Relaxed structures: Pnnm InS(100) on Cmcm Ta3N5(001)

1 cell of InS(100) on 2 of Ta3N5(001), with [001] along [100]; the film is strained by −2.0% and −4.3% in the plane and +6.1% along its normal. The learned potential PET-MAD placed the film on the substrate, for up to three pairs of terminations. DFT then relaxed up to 6 Å on each side of the interface, with the rest of the substrate held and the rest of the film rigid, and the same atoms of each slab alone.

The strained slab of Pnnm InS(100) alone (20 In and 20 S atoms), relaxed in r2SCAN+rVV10:
40
Lattice="3.874 0 0 0 10.2404 0 0 0 40.32" pbc="T T F"
S 1.952 7.052 6.773
In 0.015 6.886 8.167
S 0.022 4.651 9.438
In 3.865 9.007 10.076
S 1.93 0.219 10.805
In 1.96 4.545 10.998
S 1.963 6.928 11.954
In 1.95 2.151 12.408
In 0.026 7.144 13.58
S 0.013 1.626 13.979
S 0.023 4.78 14.361
In 0.022 9.563 14.899
In 1.96 4.446 15.97
S 1.958 9.886 16.52
S 1.957 6.819 16.727
In 1.956 2.018 17.275
In 0.017 7.136 18.351
S 0.019 1.694 18.896
S 0.021 4.763 19.106
In 0.022 9.563 19.66
In 1.96 4.446 20.73
S 1.958 9.886 21.28
S 1.957 6.819 21.487
In 1.956 2.018 22.036
In 0.017 7.136 23.111
S 0.019 1.694 23.657
S 0.021 4.763 23.866
In 0.022 9.563 24.421
In 1.96 4.446 25.491
S 1.958 9.886 26.041
S 1.957 6.819 26.248
In 1.96 2.011 26.775
In 0.018 7.303 27.832
S 0.024 1.765 28.412
S 0.031 5.187 29.192
In 0.026 9.621 29.351
In 1.969 3.846 30.132
S 1.963 9.754 30.924
In 1.962 1.792 32.113
S 0.024 2.008 33.505
